Relaxed surfaces of Cs2Li2SSe (P21/m)

Miller indices refer to the conventional cell with roughly a = 8.5 Å, b = 4.5 Å, c = 9.5 Å, beta = 90.5°. A slab's termination, or an adsorbate's site, needn't be the most stable one. Unless it was free, the lattice is the bulk crystal's, which may come from another functional.

A (001) slab (4 Cs, 4 Li, 2 S and 2 Se atoms), relaxed in r2SCAN:
12
Lattice="4.3991 0 0 0 8.1517 0 0 0 27.0705" pbc="T T F"
Li 1.1 5.306 8.228
Se 3.299 5.599 9.138
Cs 1.1 0.122 10.27
Cs 1.1 4.134 11.7
S 3.299 1.508 12.885
Li 3.299 7.343 13.475
Li 1.1 0.809 13.595
S 1.1 6.644 14.185
Cs 3.299 4.018 15.371
Cs 3.299 8.03 16.801
Se 1.1 2.553 17.932
Li 3.299 2.846 18.843
